Relaxed structures: amorphous Sc0.7Sn0.3O1.65 on 4H-SiC

The learned potential PET-MAD made the insulator by melting and quenching. DFT then relaxed each cell, the stacks only partly.

A periodic stack with two interfaces, and hydrogen caps where the channel is cut (C120H24O73Sc26Si120Sn11), relaxed in r2SCAN:
374
Lattice="9.2284 5.328 0 -9.2284 5.328 0 0 0 46.5171" pbc="T T T"
Si -4.6 2.67 0.038
Si -1.545 2.657 0
Si -3.077 5.334 0.004
Si 6.14 5.314 0.025
C -0.017 1.753 0.61
C 3.058 1.77 0.61
C -4.61 4.445 0.627
C -1.532 4.436 0.603
C 1.529 4.429 0.615
C 4.595 4.428 0.612
C -3.083 7.103 0.598
C 0.006 7.089 0.609
C 3.076 7.107 0.621
C 6.154 7.096 0.648
C -1.549 9.744 0.627
C 1.538 9.764 0.59
Si -3.074 1.778 2.519
Si -0.001 1.774 2.495
Si 3.073 1.779 2.486
Si -7.689 4.444 2.487
Si -4.614 4.447 2.507
Si -1.534 4.442 2.499
Si 1.536 4.441 2.495
Si 4.609 4.437 2.496
Si -3.079 7.109 2.491
Si 0.003 7.103 2.496
Si 3.075 7.108 2.505
Si -1.539 9.764 2.505
C -1.538 0.888 3.142
C 1.538 0.888 3.142
C -6.152 3.552 3.142
C -3.076 3.552 3.142
C 0 3.552 3.142
C 3.076 3.552 3.142
C 6.152 3.552 3.142
C -4.614 6.216 3.142
C -1.538 6.216 3.142
C 1.538 6.216 3.142
C 4.614 6.216 3.142
C 0 8.88 3.142
Si -1.538 0.888 5.036
Si 1.538 0.888 5.036
Si -6.152 3.552 5.036
Si -3.076 3.552 5.036
Si 0 3.552 5.036
Si 3.076 3.552 5.036
Si 6.152 3.552 5.036
Si -4.614 6.216 5.036
Si -1.538 6.216 5.036
Si 1.538 6.216 5.036
Si 4.614 6.216 5.036
Si 0 8.88 5.036
C -3.076 1.776 5.666
C 0 1.776 5.666
C 3.076 1.776 5.666
C -7.69 4.44 5.666
C -4.614 4.44 5.666
C -1.538 4.44 5.666
C 1.538 4.44 5.666
C 4.614 4.44 5.666
C 7.69 4.44 5.666
C -3.076 7.104 5.666
C 0 7.104 5.666
C 3.076 7.104 5.666
Si -3.076 1.776 7.554
Si 0 1.776 7.554
Si 3.076 1.776 7.554
Si -7.69 4.44 7.554
Si -4.614 4.44 7.554
Si -1.538 4.44 7.554
Si 1.538 4.44 7.554
Si 4.614 4.44 7.554
Si 7.69 4.44 7.554
Si -3.076 7.104 7.554
Si 0 7.104 7.554
Si 3.076 7.104 7.554
C 0 0 8.178
C -4.614 2.664 8.178
C -1.538 2.664 8.178
C 1.538 2.664 8.178
C 4.614 2.664 8.178
C -6.152 5.328 8.178
C -3.076 5.328 8.178
C 0 5.328 8.178
C 3.076 5.328 8.178
C 6.152 5.328 8.178
C -1.538 7.992 8.178
C 1.538 7.992 8.178
Si 0 0 10.071
Si -4.614 2.664 10.071
Si -1.538 2.664 10.071
Si 1.538 2.664 10.071
Si 4.614 2.664 10.071
Si -6.152 5.328 10.071
Si -3.076 5.328 10.071
Si 0 5.328 10.071
Si 3.076 5.328 10.071
Si 6.152 5.328 10.071
Si -1.538 7.992 10.071
Si 1.538 7.992 10.071
C -3.076 1.776 10.702
C 0 1.776 10.702
C 3.076 1.776 10.702
C -7.69 4.44 10.702
C -4.614 4.44 10.702
C -1.538 4.44 10.702
C 1.538 4.44 10.702
C 4.614 4.44 10.702
C 7.69 4.44 10.702
C -3.076 7.104 10.702
C 0 7.104 10.702
C 3.076 7.104 10.702
H -3.076 1.776 11.772
H 0 1.776 11.772
H 3.076 1.776 11.772
H -7.69 4.44 11.772
H -4.614 4.44 11.772
H -1.538 4.44 11.772
H 1.538 4.44 11.772
H 4.614 4.44 11.772
H 7.69 4.44 11.772
H -3.076 7.104 11.772
H 0 7.104 11.772
H 3.076 7.104 11.772
H -3.076 1.776 15.632
H 0 1.776 15.632
H 3.076 1.776 15.632
H -7.69 4.44 15.632
H -4.614 4.44 15.632
H -1.538 4.44 15.632
H 1.538 4.44 15.632
H 4.614 4.44 15.632
H 7.69 4.44 15.632
H -3.076 7.104 15.632
H 0 7.104 15.632
H 3.076 7.104 15.632
C -3.076 1.776 16.702
C 0 1.776 16.702
C 3.076 1.776 16.702
C -7.69 4.44 16.702
C -4.614 4.44 16.702
C -1.538 4.44 16.702
C 1.538 4.44 16.702
C 4.614 4.44 16.702
C 7.69 4.44 16.702
C -3.076 7.104 16.702
C 0 7.104 16.702
C 3.076 7.104 16.702
Si 0 0 17.333
Si -4.614 2.664 17.333
Si -1.538 2.664 17.333
Si 1.538 2.664 17.333
Si 4.614 2.664 17.333
Si -6.152 5.328 17.333
Si -3.076 5.328 17.333
Si 0 5.328 17.333
Si 3.076 5.328 17.333
Si 6.152 5.328 17.333
Si -1.538 7.992 17.333
Si 1.538 7.992 17.333
C 0 0 19.227
C -4.614 2.664 19.227
C -1.538 2.664 19.227
C 1.538 2.664 19.227
C 4.614 2.664 19.227
C -6.152 5.328 19.227
C -3.076 5.328 19.227
C 0 5.328 19.227
C 3.076 5.328 19.227
C 6.152 5.328 19.227
C -1.538 7.992 19.227
C 1.538 7.992 19.227
Si -3.076 1.776 19.85
Si 0 1.776 19.85
Si 3.076 1.776 19.85
Si -7.69 4.44 19.85
Si -4.614 4.44 19.85
Si -1.538 4.44 19.85
Si 1.538 4.44 19.85
Si 4.614 4.44 19.85
Si 7.69 4.44 19.85
Si -3.076 7.104 19.85
Si 0 7.104 19.85
Si 3.076 7.104 19.85
C -3.076 1.776 21.738
C 0 1.776 21.738
C 3.076 1.776 21.738
C -7.69 4.44 21.738
C -4.614 4.44 21.738
C -1.538 4.44 21.738
C 1.538 4.44 21.738
C 4.614 4.44 21.738
C 7.69 4.44 21.738
C -3.076 7.104 21.738
C 0 7.104 21.738
C 3.076 7.104 21.738
Si -1.538 0.888 22.369
Si 1.538 0.888 22.369
Si -6.152 3.552 22.369
Si -3.076 3.552 22.369
Si 0 3.552 22.369
Si 3.076 3.552 22.369
Si 6.152 3.552 22.369
Si -4.614 6.216 22.369
Si -1.538 6.216 22.369
Si 1.538 6.216 22.369
Si 4.614 6.216 22.369
Si 0 8.88 22.369
C -1.538 0.888 24.262
C 1.538 0.888 24.262
C -6.152 3.552 24.262
C -3.076 3.552 24.262
C 0 3.552 24.262
C 3.076 3.552 24.262
C 6.152 3.552 24.262
C -4.614 6.216 24.262
C -1.538 6.216 24.262
C 1.538 6.216 24.262
C 4.614 6.216 24.262
C 0 8.88 24.262
Si -0.003 1.778 24.903
Si 3.078 1.777 24.903
Si -4.612 4.445 24.924
Si -1.537 4.447 24.903
Si 1.539 4.447 24.904
Si 4.615 4.448 24.907
Si 7.691 4.444 24.913
Si -7.684 4.451 24.924
Si -3.068 7.104 24.904
Si 0.001 7.11 24.903
Si 3.075 7.113 24.91
Si 6.149 7.099 24.925
C -0.009 1.772 26.777
C -4.592 4.434 26.814
C -1.526 4.44 26.774
C 1.546 4.444 26.783
C 4.614 4.442 26.784
C -7.668 4.458 26.812
C -6.142 7.103 26.772
C -3.049 7.095 26.782
C 0.008 7.106 26.773
C 3.072 7.117 26.792
C 6.145 7.075 26.822
C -1.529 9.764 26.795
Si -1.55 2.68 27.424
Si 1.538 2.665 27.393
Si 0.013 5.345 27.441
Si 3.08 5.356 27.432
Si -4.596 7.995 27.387
Si -1.512 8.009 27.44
Si 1.527 8.023 27.444
Si 0.007 0.013 27.457
Si -4.617 2.669 27.469
Si -3.051 5.333 27.459
Si 6.155 5.295 27.505
Si -6.115 5.366 27.527
O -1.602 2.692 29.04
O 1.48 2.652 29.007
O -4.533 7.969 29
O -0.011 0.026 29.074
O 6.144 5.14 29.125
O -2.958 5.306 29.103
O 0.011 5.379 29.063
O 3.049 5.418 29.063
O -5.968 5.453 29.116
O -1.457 8.004 29.083
O 1.488 8.05 29.063
O 4.574 7.961 29.097
Sn -1.401 6.234 30.248
Sc -0.119 1.821 30.269
Sc 2.906 7.245 30.331
Sc 2.461 3.893 30.362
Sc -3.124 3.147 30.521
Sn 5.732 3.722 30.521
Sc -4.862 6.335 30.618
Sc 0.412 9.225 30.686
O -2.938 7.221 31.172
O 3.936 3.069 31.262
O -1.842 1.943 31.511
O 1.015 3.044 31.493
O -0.139 7.225 31.523
O 2.129 8.728 31.485
O 0.439 0.406 31.575
O -3.897 4.686 31.609
O -1.304 4.677 31.552
O 4.467 7.586 31.684
O 2.403 5.567 31.761
O 5.562 5.108 31.934
O -6.082 6.008 32.163
O -1.38 9.338 32.318
Sc -5.566 4.088 32.586
Sc 0.599 4.778 32.569
Sc 1.471 1.493 32.916
Sn 7.297 5.871 32.9
Sc 4.099 6.117 32.904
Sc -2.468 4.966 33.331
Sn -1.046 7.682 33.378
O -0.619 5.81 33.867
O 1.144 3.424 34.005
O -0.365 1.054 34.063
O 5.752 6.318 34.171
O -3.01 6.908 34.172
O 3.303 7.864 34.234
O -4.297 4.578 34.294
O -2.018 3.442 34.603
O -6.692 5.633 34.734
O 0.162 8.589 34.672
Sc -3.845 2.728 35.162
Sc -0.254 2.698 35.153
Sn -4.705 6.319 35.222
Sn 1.955 9.044 35.211
O 3.975 2.597 36.407
O 0.902 2.471 36.774
Sn 2.322 3.979 36.947
O -4.224 2.697 37.034
O -4.239 5.609 37.106
O 2.175 9.085 37.123
Sn -5.307 3.922 38.087
Sn -4.859 7.196 38.332
Sc 1.058 1.545 38.618
O 2.642 2.952 38.851
O -6.025 5.684 38.955
O -0.496 2.271 39.356
O -3.733 8.051 39.615
O -5.353 3.235 39.941
O 3.231 5.434 40.012
O -8.453 5.43 40.056
O 6.299 5.616 40.338
Sc -0.992 0.948 40.654
Sc 4.485 6.659 40.671
Sc -6.68 5.123 40.891
Sc 2.906 3.791 40.954
Sc 6.19 3.751 41.195
O -6.122 6.937 41.698
O 4.538 4.367 42.142
O -0.429 1.817 42.421
O 1.54 4.403 42.353
O 7.796 4.529 42.365
O -3.125 7.203 42.507
O 1.693 9.497 42.465
O -4.639 4.553 42.687
O 3.271 6.974 42.658
O 5.973 7.038 42.713
O -0.032 7.084 42.658
O -1.557 4.473 42.755
Sc -4.947 6.645 43.286
Sc 0.216 3.363 43.416
Sc 1.594 6.106 43.37
Sc 0.045 8.961 43.407
Sn -3.124 3.537 43.536
Sn -1.669 6.347 43.515
Sc -6.122 3.554 43.645
Sc 4.578 5.69 43.617
Sc 7.655 6.099 43.64
O 4.533 2.616 44.836
O -6.059 5.301 44.839
O 0.016 5.322 44.806
O 1.558 7.989 44.831
O -1.597 2.648 44.851
O -4.551 2.689 44.903
O 1.392 2.663 44.861
O -3.034 5.311 44.852
O 3.003 5.41 44.88
O 6.131 5.369 44.919
O -1.432 7.921 44.852
O -0.141 10.537 44.856
Si 1.523 2.658 46.45
Si 4.583 2.662 46.429
Si -6.148 5.348 46.454
Si 0.014 5.321 46.464
Si 3.055 5.327 46.507
Si -1.535 7.98 46.486
Si 1.537 7.99 46.486
Si -0.016 10.635 46.483

A periodic stack with two interfaces, and hydrogen caps where the channel is cut (C120H24O73Sc26Si120Sn11), relaxed in r2SCAN:
374
Lattice="9.2284 5.328 0 -9.2284 5.328 0 0 0 43.5333" pbc="T T T"
Si -4.631 2.682 -0.003
Si -6.143 5.324 -0.004
Si -3.078 5.336 0.013
Si -1.553 8.029 0.016
Si 4.615 2.694 0.055
C -3.087 1.804 0.608
C -0.006 1.801 0.597
C 3.071 1.783 0.613
C -7.685 4.446 0.606
C -4.619 4.446 0.629
C -1.541 4.449 0.608
C 1.526 4.458 0.602
C 4.617 4.467 0.62
C 7.684 4.474 0.622
C -3.084 7.119 0.634
C -0.014 7.113 0.603
C 3.065 7.116 0.597
Si -3.076 1.78 2.507
Si -0.001 1.782 2.497
Si -7.687 4.439 2.501
Si -4.617 4.438 2.515
Si -1.536 4.44 2.503
Si 1.534 4.442 2.498
Si 4.617 4.444 2.512
Si 7.69 4.447 2.507
Si -6.155 7.101 2.512
Si -3.076 7.105 2.518
Si -0.001 7.102 2.5
Si 3.073 7.104 2.501
C -1.538 0.888 3.142
C 1.538 0.888 3.142
C -6.152 3.552 3.142
C -3.076 3.552 3.142
C 0 3.552 3.142
C 3.076 3.552 3.142
C 6.152 3.552 3.142
C -4.614 6.216 3.142
C -1.538 6.216 3.142
C 1.538 6.216 3.142
C 4.614 6.216 3.142
C 0 8.88 3.142
Si -1.538 0.888 5.036
Si 1.538 0.888 5.036
Si -6.152 3.552 5.036
Si -3.076 3.552 5.036
Si 0 3.552 5.036
Si 3.076 3.552 5.036
Si 6.152 3.552 5.036
Si -4.614 6.216 5.036
Si -1.538 6.216 5.036
Si 1.538 6.216 5.036
Si 4.614 6.216 5.036
Si 0 8.88 5.036
C -3.076 1.776 5.666
C 0 1.776 5.666
C 3.076 1.776 5.666
C -7.69 4.44 5.666
C -4.614 4.44 5.666
C -1.538 4.44 5.666
C 1.538 4.44 5.666
C 4.614 4.44 5.666
C 7.69 4.44 5.666
C -3.076 7.104 5.666
C 0 7.104 5.666
C 3.076 7.104 5.666
Si -3.076 1.776 7.554
Si 0 1.776 7.554
Si 3.076 1.776 7.554
Si -7.69 4.44 7.554
Si -4.614 4.44 7.554
Si -1.538 4.44 7.554
Si 1.538 4.44 7.554
Si 4.614 4.44 7.554
Si 7.69 4.44 7.554
Si -3.076 7.104 7.554
Si 0 7.104 7.554
Si 3.076 7.104 7.554
C 0 0 8.178
C -4.614 2.664 8.178
C -1.538 2.664 8.178
C 1.538 2.664 8.178
C 4.614 2.664 8.178
C -6.152 5.328 8.178
C -3.076 5.328 8.178
C 0 5.328 8.178
C 3.076 5.328 8.178
C 6.152 5.328 8.178
C -1.538 7.992 8.178
C 1.538 7.992 8.178
Si 0 0 10.071
Si -4.614 2.664 10.071
Si -1.538 2.664 10.071
Si 1.538 2.664 10.071
Si 4.614 2.664 10.071
Si -6.152 5.328 10.071
Si -3.076 5.328 10.071
Si 0 5.328 10.071
Si 3.076 5.328 10.071
Si 6.152 5.328 10.071
Si -1.538 7.992 10.071
Si 1.538 7.992 10.071
C -3.076 1.776 10.702
C 0 1.776 10.702
C 3.076 1.776 10.702
C -7.69 4.44 10.702
C -4.614 4.44 10.702
C -1.538 4.44 10.702
C 1.538 4.44 10.702
C 4.614 4.44 10.702
C 7.69 4.44 10.702
C -3.076 7.104 10.702
C 0 7.104 10.702
C 3.076 7.104 10.702
H -3.076 1.776 11.772
H 0 1.776 11.772
H 3.076 1.776 11.772
H -7.69 4.44 11.772
H -4.614 4.44 11.772
H -1.538 4.44 11.772
H 1.538 4.44 11.772
H 4.614 4.44 11.772
H 7.69 4.44 11.772
H -3.076 7.104 11.772
H 0 7.104 11.772
H 3.076 7.104 11.772
H -3.076 1.776 15.632
H 0 1.776 15.632
H 3.076 1.776 15.632
H -7.69 4.44 15.632
H -4.614 4.44 15.632
H -1.538 4.44 15.632
H 1.538 4.44 15.632
H 4.614 4.44 15.632
H 7.69 4.44 15.632
H -3.076 7.104 15.632
H 0 7.104 15.632
H 3.076 7.104 15.632
C -3.076 1.776 16.702
C 0 1.776 16.702
C 3.076 1.776 16.702
C -7.69 4.44 16.702
C -4.614 4.44 16.702
C -1.538 4.44 16.702
C 1.538 4.44 16.702
C 4.614 4.44 16.702
C 7.69 4.44 16.702
C -3.076 7.104 16.702
C 0 7.104 16.702
C 3.076 7.104 16.702
Si 0 0 17.333
Si -4.614 2.664 17.333
Si -1.538 2.664 17.333
Si 1.538 2.664 17.333
Si 4.614 2.664 17.333
Si -6.152 5.328 17.333
Si -3.076 5.328 17.333
Si 0 5.328 17.333
Si 3.076 5.328 17.333
Si 6.152 5.328 17.333
Si -1.538 7.992 17.333
Si 1.538 7.992 17.333
C 0 0 19.227
C -4.614 2.664 19.227
C -1.538 2.664 19.227
C 1.538 2.664 19.227
C 4.614 2.664 19.227
C -6.152 5.328 19.227
C -3.076 5.328 19.227
C 0 5.328 19.227
C 3.076 5.328 19.227
C 6.152 5.328 19.227
C -1.538 7.992 19.227
C 1.538 7.992 19.227
Si -3.076 1.776 19.85
Si 0 1.776 19.85
Si 3.076 1.776 19.85
Si -7.69 4.44 19.85
Si -4.614 4.44 19.85
Si -1.538 4.44 19.85
Si 1.538 4.44 19.85
Si 4.614 4.44 19.85
Si 7.69 4.44 19.85
Si -3.076 7.104 19.85
Si 0 7.104 19.85
Si 3.076 7.104 19.85
C -3.076 1.776 21.738
C 0 1.776 21.738
C 3.076 1.776 21.738
C -7.69 4.44 21.738
C -4.614 4.44 21.738
C -1.538 4.44 21.738
C 1.538 4.44 21.738
C 4.614 4.44 21.738
C 7.69 4.44 21.738
C -3.076 7.104 21.738
C 0 7.104 21.738
C 3.076 7.104 21.738
Si -1.538 0.888 22.369
Si 1.538 0.888 22.369
Si -6.152 3.552 22.369
Si -3.076 3.552 22.369
Si 0 3.552 22.369
Si 3.076 3.552 22.369
Si 6.152 3.552 22.369
Si -4.614 6.216 22.369
Si -1.538 6.216 22.369
Si 1.538 6.216 22.369
Si 4.614 6.216 22.369
Si 0 8.88 22.369
C -1.538 0.888 24.262
C 1.538 0.888 24.262
C -6.152 3.552 24.262
C -3.076 3.552 24.262
C 0 3.552 24.262
C 3.076 3.552 24.262
C 6.152 3.552 24.262
C -4.614 6.216 24.262
C -1.538 6.216 24.262
C 1.538 6.216 24.262
C 4.614 6.216 24.262
C 0 8.88 24.262
Si -3.075 1.776 24.87
Si 0.001 1.78 24.904
Si -7.687 4.437 24.88
Si -4.612 4.442 24.906
Si -1.533 4.436 24.903
Si 1.54 4.426 24.903
Si 4.617 4.435 24.889
Si -6.144 7.096 24.935
Si -3.076 7.098 24.916
Si -0.008 7.094 24.89
Si 3.076 7.098 24.872
Si -1.535 9.76 24.878
C 0 1.765 26.81
C -4.598 4.423 26.825
C -1.522 4.417 26.795
C 1.557 4.395 26.799
C 4.632 4.432 26.767
C -3.071 7.082 26.815
C -0.015 7.067 26.793
C 3.073 7.08 26.753
C 6.153 7.096 26.759
C -1.523 9.746 26.757
C 1.543 9.741 26.757
C -6.126 7.068 26.902
Si 6.177 5.318 27.318
Si 1.523 7.953 27.318
Si 4.605 7.961 27.329
Si -1.551 2.646 27.419
Si 0.027 5.279 27.423
Si 3.095 5.299 27.417
Si -1.545 7.98 27.413
Si 0.007 10.631 27.389
Si 1.545 2.622 27.474
Si -6.15 5.25 27.459
Si -3.042 5.309 27.495
Si -4.563 8.011 27.495
O 3.075 5.28 29.024
O 6.296 5.416 28.976
O 1.476 7.858 28.971
O 4.543 7.884 29.023
O 0.037 10.622 29.008
O -1.714 2.66 29.083
O 4.803 2.868 29.111
O -6.284 5.019 29.139
O -2.912 5.243 29.105
O 0.092 5.196 29.077
O -1.551 8.084 29.071
O 1.53 2.562 29.163
Sn 6.019 7.108 30.245
Sn 6.139 3.781 30.308
Sc 1.837 4.433 30.306
Sc -1.457 4.593 30.307
Sn -7.874 6.064 30.276
Sn 2.89 8.46 30.251
Sc -0.062 7.779 30.488
O 1.337 9.361 31.168
O 5.509 5.503 31.339
O 1.86 6.439 31.325
O -1.056 6.266 31.428
O -1.402 8.992 31.526
O -2.45 3.13 31.563
O -6.501 6.378 31.627
O 4.234 7.9 31.578
O -0.096 1.011 31.654
O 0.204 4.003 31.682
O 3.15 3.989 31.827
O -3.631 7.822 31.788
Sc 3.705 5.861 32.483
Sn 3.847 2.236 32.645
Sc -0.772 2.505 32.767
Sc 0.587 5.759 32.84
Sc -1.989 7.348 32.886
Sc 0.018 9.944 32.878
Sc -4.072 3.675 33.149
O 0.119 7.847 33.31
O -4.498 5.722 33.513
O 4.794 6.378 34.046
O -1.113 0.664 34.113
O 2.192 5.624 34.14
O -2.418 3.168 34.22
O -5.634 3.376 34.312
O -7.829 5.229 34.32
O -0.97 5.701 34.297
O 0.441 2.999 34.444
O 3.885 3.055 34.495
O -2.14 8.251 34.617
Sc -5.93 5.195 34.976
Sc 6.346 6.474 35.239
Sc -0.332 7.402 35.365
Sn 0.385 1.142 35.544
Sc 2.164 3.938 35.491
Sc 3.195 7.061 35.488
Sn -1.193 4.086 35.57
Sc -3.669 8.46 35.791
O 2.181 1.795 36.34
O -1.248 2.188 36.44
O 1.405 7.613 36.435
O 0.461 4.675 36.501
O 5.959 4.906 36.524
O 4.962 7.314 36.62
O -5.569 4.578 36.835
O -2.567 4.751 36.875
O 3.021 5.257 36.9
O -1.209 7.534 37.13
O 0.01 10.609 37.135
O -4.162 7.124 37.179
Sc -4.001 3.574 37.859
Sc -5.909 6.209 37.919
Sc 4.777 5.638 38.031
Sc 1.214 5.705 38.056
Sn -2.463 6.355 38.149
Sc 0.58 8.892 38.094
Sc -1.097 1.329 38.316
O -4.289 5.174 39.114
O -2.215 3.061 39.229
O -0.783 5.66 39.183
O -7.187 4.655 39.288
O 6.636 5.78 39.291
O 1.456 7.34 39.28
O 4.425 7.471 39.297
O 0.222 1.964 39.544
O 4.58 4.327 39.535
O 1.495 4.377 39.514
O -0.761 8.875 39.552
O 3.172 1.833 39.811
O -2.986 7.35 39.805
Sc -0.434 3.855 40.285
Sc 6.65 3.942 40.387
Sc 2.838 8.38 40.364
Sn 3.028 3.757 40.629
Sc -7.827 6.127 40.647
Sn -3.173 1.911 40.672
Sc -0.188 7.19 40.663
Sn -4.421 6.293 40.795
O -1.626 2.715 41.836
O -6.068 5.323 41.841
O -0.097 5.348 41.833
O 0.099 0.056 41.899
O -4.658 2.688 41.856
O 1.594 2.695 41.853
O 4.596 2.726 41.912
O -3.118 5.333 41.915
O 3.081 5.308 41.881
O 6.174 5.477 41.864
O 1.48 7.967 41.857
O -1.567 8.099 41.926
Si 0.004 0.016 43.504
Si -1.549 2.684 43.505
Si 1.536 2.687 43.522
Si -0.019 5.337 43.479
Si 3.067 5.338 43.506
Si 6.153 5.365 43.526
Si 1.519 7.999 43.508
